Relaxed point defects in Zr4AlC2 (Cmcm)

Each is one defect in a periodic cell, named by the atoms that it adds and removes. Nearby atoms may have rearranged, and its site needn't be the most stable one. Unless it was free, the lattice is the bulk crystal's, which may come from another functional.

O in place of one C atom (Al10C19OZr40), relaxed in r2SCAN:
70
Lattice="-8.5615 -5.7124 0 17.123 0 0 0 0 11.9821" pbc="T T T"
Zr -5.139 -5.707 0.007
Zr 5.146 -5.707 0.007
Zr 0.004 -0.003 0.019
C -1.71 -1.551 0.721
C 1.717 -1.551 0.721
O 8.565 -1.597 0.75
C 5.154 -1.546 0.718
C 11.976 -1.547 0.718
Zr -3.424 -2.98 1.261
Zr 0.004 -2.985 1.259
Zr 3.431 -2.98 1.261
Zr 6.841 -2.985 1.26
Zr 10.289 -2.985 1.26
Al -5.132 -4.456 2.992
Al -1.697 -4.461 2.99
Al 1.704 -4.461 2.99
Al 5.139 -4.456 2.992
Al 8.565 -4.454 2.982
Zr 1.718 -0.916 2.993
Zr 5.147 -0.918 2.999
Zr 8.565 -0.934 3.024
Zr 11.984 -0.918 2.999
Zr 15.412 -0.916 2.993
Zr -3.417 -2.983 4.73
Zr 0.004 -2.983 4.731
Zr 3.424 -2.983 4.73
Zr 6.851 -2.984 4.726
Zr 10.279 -2.984 4.726
C -1.707 -1.555 5.273
C 1.714 -1.555 5.273
C 5.138 -1.557 5.272
C 11.992 -1.557 5.272
C 8.565 -1.547 5.253
Zr -5.133 -5.709 5.992
Zr -1.705 -5.71 5.994
Zr 1.713 -5.71 5.994
Zr 5.14 -5.709 5.992
Zr 8.565 -5.706 5.989
C -3.42 -4.155 6.709
C 0.004 -4.155 6.714
C 3.428 -4.155 6.709
C 6.853 -4.153 6.71
C 10.277 -4.153 6.71
Zr 5.14 -2.725 7.25
Zr 8.565 -2.724 7.248
Zr 11.99 -2.725 7.25
Zr -1.708 -2.727 7.251
Zr 1.715 -2.727 7.251
Zr -6.856 -4.779 8.992
Zr -3.418 -4.794 8.984
Zr 0.004 -4.793 8.994
Zr 3.425 -4.794 8.984
Zr 6.863 -4.779 8.992
Al 0.004 -1.253 8.991
Al 6.86 -1.263 8.998
Al 10.27 -1.263 8.998
Al 3.419 -1.25 8.987
Al 13.711 -1.25 8.987
Zr -1.705 -2.72 10.726
Zr 1.712 -2.72 10.726
Zr 5.129 -2.726 10.723
Zr 8.565 -2.744 10.731
Zr 12.001 -2.726 10.723
C -3.417 -4.168 11.269
C 0.004 -4.184 11.276
C 3.424 -4.168 11.269
C 6.861 -4.14 11.272
C 10.269 -4.14 11.272
Zr -1.763 -5.673 11.958
Zr 1.77 -5.673 11.958

Se in place of one C atom (Al10C19SeZr40), relaxed in r2SCAN:
70
Lattice="-8.5615 -5.7124 0 17.123 0 0 0 0 11.9821" pbc="T T T"
Zr 0 -0.023 0.018
C -1.71 -1.559 0.719
C 1.71 -1.559 0.719
C 5.126 -1.552 0.711
C 11.997 -1.552 0.711
Se 8.561 -1.425 0.774
Zr -3.428 -2.973 1.249
Zr 3.428 -2.973 1.249
Zr 6.711 -3.116 1.274
Zr 10.412 -3.116 1.274
Zr 0 -2.996 1.251
Al -5.085 -4.491 3.043
Al 5.085 -4.491 3.043
Al 8.561 -4.454 2.996
Al -1.747 -4.433 2.997
Al 1.747 -4.433 2.997
Zr 1.711 -0.918 2.989
Zr 5.165 -0.939 3.007
Zr 11.958 -0.939 3.007
Zr 15.412 -0.918 2.989
Zr 8.561 -0.846 3.266
Zr -3.427 -2.97 4.739
Zr 0 -3 4.724
Zr 3.427 -2.97 4.739
Zr 6.849 -3 4.748
Zr 10.274 -3 4.748
C -1.712 -1.557 5.27
C 1.712 -1.557 5.27
C 5.138 -1.558 5.281
C 11.985 -1.558 5.281
C 8.561 -1.57 5.354
Zr -1.723 -5.711 6.028
Zr 1.723 -5.711 6.028
Zr 0 -0.012 5.981
Zr 3.432 0 5.989
Zr 13.691 0 5.989
C -3.426 -4.151 6.706
C 3.426 -4.151 6.706
C 6.848 -4.173 6.715
C 10.275 -4.173 6.715
C 0 -4.142 6.716
Zr -1.712 -2.72 7.244
Zr 1.712 -2.72 7.244
Zr 8.561 -2.756 7.282
Zr 5.146 -2.733 7.253
Zr 11.977 -2.733 7.253
Zr -6.832 -4.834 8.971
Zr -3.435 -4.782 8.965
Zr 0 -4.764 8.982
Zr 3.435 -4.782 8.965
Zr 6.832 -4.834 8.971
Al 0 -1.262 8.972
Al 3.442 -1.266 8.971
Al 13.681 -1.266 8.971
Al 6.856 -1.232 8.981
Al 10.267 -1.232 8.981
Zr 8.561 -2.863 10.614
Zr -1.712 -2.693 10.709
Zr 1.712 -2.693 10.709
Zr 5.144 -2.717 10.699
Zr 11.979 -2.717 10.699
C -3.458 -4.128 11.233
C 0 -4.111 11.237
C 3.458 -4.128 11.233
C 6.845 -4.182 11.254
C 10.278 -4.182 11.254
Zr -1.898 -5.605 11.875
Zr 1.898 -5.605 11.875
Zr 3.408 -0.006 11.969
Zr 13.715 -0.006 11.969

As in place of one C atom (Al10AsC19Zr40), relaxed in r2SCAN:
70
Lattice="-8.5615 -5.7124 0 17.123 0 0 0 0 11.9821" pbc="T T T"
Zr 0 -0.023 0.014
C -1.708 -1.559 0.718
C 1.708 -1.559 0.718
C 5.116 -1.555 0.708
C 12.007 -1.555 0.708
As 8.561 -1.428 0.771
Zr -3.424 -2.973 1.25
Zr 3.424 -2.973 1.25
Zr 6.711 -3.107 1.275
Zr 10.412 -3.107 1.275
Zr 0 -3 1.251
Al -5.086 -4.492 3.043
Al 5.086 -4.492 3.043
Al -1.751 -4.432 2.998
Al 1.751 -4.432 2.998
Al 8.561 -4.447 2.995
Zr 1.706 -0.917 2.99
Zr 5.166 -0.938 3.004
Zr 11.956 -0.938 3.004
Zr 15.417 -0.917 2.99
Zr 8.561 -0.838 3.262
Zr -3.428 -2.968 4.738
Zr 0 -2.999 4.724
Zr 3.428 -2.968 4.738
Zr 6.849 -2.999 4.75
Zr 10.274 -2.999 4.75
C -1.712 -1.557 5.271
C 1.712 -1.557 5.271
C 5.137 -1.557 5.283
C 11.986 -1.557 5.283
C 8.561 -1.574 5.359
Zr -1.725 -5.712 6.026
Zr 1.725 -5.712 6.026
Zr 0 -0.012 5.984
Zr 3.432 0 5.989
Zr 13.691 0 5.989
C -3.426 -4.151 6.704
C 3.426 -4.151 6.704
C 6.848 -4.173 6.714
C 10.275 -4.173 6.714
C 0 -4.142 6.715
Zr -1.711 -2.721 7.245
Zr 1.711 -2.721 7.245
Zr 8.561 -2.755 7.283
Zr 5.145 -2.734 7.254
Zr 11.978 -2.734 7.254
Zr -6.829 -4.837 8.971
Zr -3.436 -4.782 8.966
Zr 0 -4.766 8.979
Zr 3.436 -4.782 8.966
Zr 6.829 -4.837 8.971
Al 0 -1.261 8.971
Al 3.444 -1.268 8.972
Al 13.678 -1.268 8.972
Al 6.854 -1.23 8.98
Al 10.269 -1.23 8.98
Zr 8.561 -2.861 10.617
Zr -1.713 -2.696 10.707
Zr 1.713 -2.696 10.707
Zr 5.148 -2.717 10.701
Zr 11.975 -2.717 10.701
C -3.457 -4.126 11.233
C 0 -4.101 11.233
C 3.457 -4.126 11.233
C 6.843 -4.186 11.254
C 10.28 -4.186 11.254
Zr -1.89 -5.614 11.884
Zr 1.89 -5.614 11.884
Zr 3.408 -0.007 11.967
Zr 13.715 -0.007 11.967

P in place of one C atom (Al10C19PZr40), relaxed in r2SCAN:
70
Lattice="-8.5615 -5.7124 0 17.123 0 0 0 0 11.9821" pbc="T T T"
Zr 0 -0.017 0.01
C -1.708 -1.556 0.719
C 1.708 -1.556 0.719
C 5.118 -1.553 0.708
C 12.005 -1.553 0.708
P 8.561 -1.459 0.755
Zr 6.739 -3.077 1.27
Zr 10.383 -3.077 1.27
Zr -3.422 -2.973 1.253
Zr 0 -2.993 1.254
Zr 3.422 -2.973 1.253
Al -5.097 -4.482 3.03
Al 5.097 -4.482 3.03
Al -1.74 -4.438 2.996
Al 1.74 -4.438 2.996
Al 8.561 -4.444 2.993
Zr 1.706 -0.915 2.992
Zr 5.161 -0.933 3.004
Zr 11.962 -0.933 3.004
Zr 15.417 -0.915 2.992
Zr 8.561 -0.864 3.201
Zr -3.426 -2.973 4.737
Zr 0 -2.995 4.725
Zr 3.426 -2.973 4.737
Zr 6.848 -2.998 4.748
Zr 10.275 -2.998 4.748
C -1.712 -1.557 5.272
C 1.712 -1.557 5.272
C 5.136 -1.558 5.281
C 8.561 -1.57 5.337
C 11.987 -1.558 5.281
Zr 0 -0.011 5.987
Zr 3.43 -0.002 5.991
Zr 6.84 -0.002 6.016
Zr 10.283 -0.002 6.016
Zr 13.693 -0.002 5.991
C -3.425 -4.153 6.705
C 3.425 -4.153 6.705
C 6.848 -4.171 6.714
C 10.275 -4.171 6.714
C 0 -4.147 6.713
Zr -1.711 -2.725 7.247
Zr 1.711 -2.725 7.247
Zr 8.561 -2.75 7.276
Zr 5.142 -2.735 7.254
Zr 11.981 -2.735 7.254
Zr -6.835 -4.827 8.975
Zr -3.431 -4.786 8.972
Zr 0 -4.774 8.982
Zr 3.431 -4.786 8.972
Zr 6.835 -4.827 8.975
Al 0 -1.261 8.974
Al 3.439 -1.265 8.973
Al 13.684 -1.265 8.973
Al 6.852 -1.237 8.979
Al 10.271 -1.237 8.979
Zr 8.561 -2.832 10.637
Zr -1.713 -2.702 10.711
Zr 1.713 -2.702 10.711
Zr 5.141 -2.721 10.705
Zr 11.982 -2.721 10.705
C -3.446 -4.133 11.242
C 0 -4.111 11.239
C 3.446 -4.133 11.242
C 6.842 -4.18 11.255
C 10.281 -4.18 11.255
Zr -1.846 -5.632 11.912
Zr 1.846 -5.632 11.912
Zr 3.414 -0.003 11.972
Zr 13.709 -0.003 11.972

S in place of one C atom (Al10C19SZr40), relaxed in r2SCAN:
70
Lattice="-8.5615 -5.7124 0 17.123 0 0 0 0 11.9821" pbc="T T T"
Zr 0 -0.017 0.015
C -1.711 -1.555 0.719
C 1.711 -1.555 0.719
C 5.13 -1.551 0.711
C 11.993 -1.551 0.711
S 8.561 -1.463 0.754
Zr 6.746 -3.076 1.268
Zr 10.377 -3.076 1.268
Zr -3.426 -2.975 1.253
Zr 0 -2.989 1.255
Zr 3.426 -2.975 1.253
Al -5.1 -4.48 3.027
Al 5.1 -4.48 3.027
Al 8.561 -4.451 2.99
Al -1.734 -4.442 2.995
Al 1.734 -4.442 2.995
Zr 1.711 -0.916 2.99
Zr 5.158 -0.933 3.006
Zr 11.965 -0.933 3.006
Zr 15.412 -0.916 2.99
Zr 8.561 -0.877 3.187
Zr -3.424 -2.974 4.737
Zr 0 -2.995 4.726
Zr 3.424 -2.974 4.737
Zr 6.848 -2.997 4.744
Zr 10.275 -2.997 4.744
C -1.711 -1.557 5.271
C 1.711 -1.557 5.271
C 5.136 -1.559 5.279
C 8.561 -1.564 5.322
C 11.987 -1.559 5.279
Zr 0 -0.008 5.985
Zr 3.43 -0.001 5.991
Zr 6.843 -0.001 6.015
Zr 10.28 -0.001 6.015
Zr 13.693 -0.001 5.991
C -3.424 -4.154 6.707
C 3.424 -4.154 6.707
C 6.848 -4.168 6.714
C 10.275 -4.168 6.714
C 0 -4.147 6.715
Zr -1.712 -2.724 7.247
Zr 1.712 -2.724 7.247
Zr 5.142 -2.733 7.253
Zr 8.561 -2.747 7.272
Zr 11.981 -2.733 7.253
Zr -6.84 -4.82 8.977
Zr -3.429 -4.787 8.973
Zr 0 -4.775 8.984
Zr 3.429 -4.787 8.973
Zr 6.84 -4.82 8.977
Al 0 -1.261 8.977
Al 3.435 -1.262 8.975
Al 13.688 -1.262 8.975
Al 6.854 -1.242 8.983
Al 10.269 -1.242 8.983
Zr 8.561 -2.829 10.641
Zr -1.712 -2.702 10.714
Zr 1.712 -2.702 10.714
Zr 5.135 -2.722 10.705
Zr 11.988 -2.722 10.705
C -3.443 -4.14 11.244
C 0 -4.126 11.246
C 3.443 -4.14 11.244
C 6.846 -4.172 11.257
C 10.277 -4.172 11.257
Zr -1.844 -5.63 11.91
Zr 1.844 -5.63 11.91
Zr 3.415 -0.002 11.975
Zr 13.708 -0.002 11.975

Si in place of one C atom (Al10C19SiZr40), relaxed in r2SCAN:
70
Lattice="-8.5615 -5.7124 0 17.123 0 0 0 0 11.9821" pbc="T T T"
Zr 0 -0.019 0.008
C -1.706 -1.558 0.718
C 1.706 -1.558 0.718
C 5.104 -1.552 0.703
C 12.019 -1.552 0.703
Si 8.561 -1.434 0.772
Zr 0 -3.005 1.25
Zr 6.717 -3.096 1.271
Zr 10.406 -3.096 1.271
Zr -3.42 -2.968 1.252
Zr 3.42 -2.968 1.252
Al -5.089 -4.493 3.034
Al 5.089 -4.493 3.034
Al -1.749 -4.43 2.993
Al 1.749 -4.43 2.993
Al 8.561 -4.432 2.985
Zr 1.695 -0.912 2.992
Zr 5.18 -0.936 2.996
Zr 11.943 -0.936 2.996
Zr 15.428 -0.912 2.992
Zr 8.561 -0.836 3.256
Zr -3.429 -2.969 4.735
Zr 0 -2.999 4.723
Zr 3.429 -2.969 4.735
Zr 6.848 -3.002 4.755
Zr 10.275 -3.002 4.755
C -1.714 -1.558 5.272
C 1.714 -1.558 5.272
C 5.136 -1.559 5.283
C 11.987 -1.559 5.283
C 8.561 -1.581 5.36
Zr 0 -0.015 5.989
Zr 3.432 -0.003 5.99
Zr 6.837 -0.003 6.02
Zr 10.286 -0.003 6.02
Zr 13.691 -0.003 5.99
C -3.425 -4.152 6.701
C 3.425 -4.152 6.701
C 6.848 -4.175 6.715
C 10.275 -4.175 6.715
C 0 -4.145 6.715
Zr -1.71 -2.725 7.245
Zr 1.71 -2.725 7.245
Zr 8.561 -2.754 7.288
Zr 5.144 -2.737 7.254
Zr 11.979 -2.737 7.254
Zr -6.83 -4.835 8.976
Zr -3.435 -4.782 8.97
Zr 0 -4.774 8.982
Zr 3.435 -4.782 8.97
Zr 6.83 -4.835 8.976
Al 0 -1.261 8.971
Al 3.445 -1.268 8.972
Al 13.678 -1.268 8.972
Al 6.849 -1.23 8.977
Al 10.274 -1.23 8.977
Zr 8.561 -2.847 10.629
Zr -1.711 -2.698 10.708
Zr 1.711 -2.698 10.708
Zr 5.151 -2.715 10.707
Zr 11.972 -2.715 10.707
C -3.453 -4.124 11.235
C 0 -4.105 11.234
C 3.453 -4.124 11.235
C 6.839 -4.192 11.253
C 10.284 -4.192 11.253
Zr -1.876 -5.619 11.898
Zr 1.876 -5.619 11.898
Zr 3.409 -0.004 11.967
Zr 13.713 -0.004 11.967

B in place of one C atom (Al10BC19Zr40), relaxed in r2SCAN:
70
Lattice="-8.5615 -5.7124 0 17.123 0 0 0 0 11.9821" pbc="T T T"
Zr 0 -0.004 -0.001
C -1.709 -1.554 0.717
C 1.709 -1.554 0.717
C 5.12 -1.552 0.711
C 12.003 -1.552 0.711
B 8.561 -1.529 0.71
Zr -3.421 -2.976 1.261
Zr 0 -2.985 1.259
Zr 3.421 -2.976 1.261
Zr 6.811 -3.007 1.264
Zr 10.312 -3.007 1.264
Al -5.126 -4.462 3.003
Al 5.126 -4.462 3.003
Al -1.723 -4.449 2.995
Al 1.723 -4.449 2.995
Al 8.561 -4.44 2.992
Zr 1.705 -0.91 2.997
Zr 5.146 -0.919 2.994
Zr 11.977 -0.919 2.994
Zr 15.418 -0.91 2.997
Zr 8.561 -0.901 3.061
Zr -3.425 -2.978 4.731
Zr 0 -2.986 4.726
Zr 3.425 -2.978 4.731
Zr 6.848 -2.99 4.741
Zr 10.275 -2.99 4.741
C -1.713 -1.557 5.277
C 1.713 -1.557 5.277
C 5.135 -1.557 5.28
C 8.561 -1.568 5.297
C 11.988 -1.557 5.28
Zr 0 -0.007 5.995
Zr 3.427 -0.003 5.992
Zr 6.846 -0.003 5.994
Zr 10.277 -0.003 5.994
Zr 13.696 -0.003 5.992
C -3.424 -4.156 6.704
C 0 -4.154 6.707
C 3.424 -4.156 6.704
C 6.849 -4.162 6.711
C 10.274 -4.162 6.711
Zr -1.711 -2.732 7.25
Zr 1.711 -2.732 7.25
Zr 5.138 -2.735 7.253
Zr 8.561 -2.736 7.265
Zr 11.985 -2.735 7.253
Zr -6.841 -4.809 8.986
Zr -3.426 -4.792 8.985
Zr 0 -4.793 8.986
Zr 3.426 -4.792 8.985
Zr 6.841 -4.809 8.986
Al 0 -1.258 8.981
Al 3.432 -1.261 8.982
Al 13.691 -1.261 8.982
Al 6.844 -1.247 8.98
Al 10.279 -1.247 8.98
Zr 8.561 -2.765 10.69
Zr -1.711 -2.721 10.718
Zr 1.711 -2.721 10.718
Zr 5.14 -2.727 10.719
Zr 11.983 -2.727 10.719
C 6.841 -4.17 11.261
C 10.282 -4.17 11.261
C -3.429 -4.147 11.26
C 0 -4.143 11.262
C 3.429 -4.147 11.26
Zr -1.753 -5.686 11.964
Zr 1.753 -5.686 11.964
Zr 3.421 0 11.978
Zr 13.702 0 11.978

N in place of one C atom (Al10C19NZr40), relaxed in r2SCAN:
70
Lattice="-8.5615 -5.7124 0 17.123 0 0 0 0 11.9821" pbc="T T T"
Zr -5.137 -5.711 0.003
Zr -1.715 -5.711 0
Zr 1.715 -5.711 0
Zr 5.137 -5.711 0.003
Zr 8.561 -5.711 0.007
C -1.713 -1.556 0.717
C 1.713 -1.556 0.717
C 5.145 -1.554 0.717
N 8.561 -1.574 0.726
C 11.978 -1.554 0.717
Zr -3.427 -2.984 1.261
Zr 0 -2.983 1.261
Zr 3.427 -2.984 1.261
Zr 6.858 -2.972 1.258
Zr 10.265 -2.972 1.258
Al -5.14 -4.455 2.99
Al -1.704 -4.46 2.994
Al 1.704 -4.46 2.994
Al 5.14 -4.455 2.99
Al 8.561 -4.459 2.987
Zr 1.714 -0.919 2.994
Zr 5.138 -0.917 2.996
Zr 8.561 -0.927 2.981
Zr 11.985 -0.917 2.996
Zr 15.409 -0.919 2.994
Zr -3.423 -2.984 4.729
Zr 0 -2.981 4.732
Zr 3.423 -2.984 4.729
Zr 6.849 -2.981 4.724
Zr 10.274 -2.981 4.724
C -1.712 -1.556 5.274
C 1.712 -1.556 5.274
C 5.137 -1.557 5.272
C 8.561 -1.55 5.257
C 11.986 -1.557 5.272
Zr -5.138 -5.711 5.991
Zr -1.71 -5.711 5.989
Zr 1.71 -5.711 5.989
Zr 5.138 -5.711 5.991
Zr 8.561 -5.709 5.989
C -3.424 -4.157 6.708
C 0 -4.159 6.709
C 3.424 -4.157 6.708
C 6.849 -4.153 6.706
C 10.273 -4.153 6.706
Zr 5.136 -2.728 7.25
Zr 8.561 -2.727 7.245
Zr 11.987 -2.728 7.25
Zr -1.712 -2.731 7.252
Zr 1.712 -2.731 7.252
Zr -6.856 -4.784 8.989
Zr -3.423 -4.797 8.987
Zr 0 -4.797 8.989
Zr 3.423 -4.797 8.987
Zr 6.856 -4.784 8.989
Al 0 -1.256 8.99
Al 3.418 -1.254 8.988
Al 6.854 -1.265 8.993
Al 10.269 -1.265 8.993
Al 13.705 -1.254 8.988
Zr -1.711 -2.733 10.724
Zr 1.711 -2.733 10.724
Zr 5.133 -2.731 10.723
Zr 8.561 -2.722 10.739
Zr 11.99 -2.731 10.723
C -3.42 -4.165 11.269
C 0 -4.171 11.271
C 3.42 -4.165 11.269
C 6.855 -4.148 11.27
C 10.268 -4.148 11.27
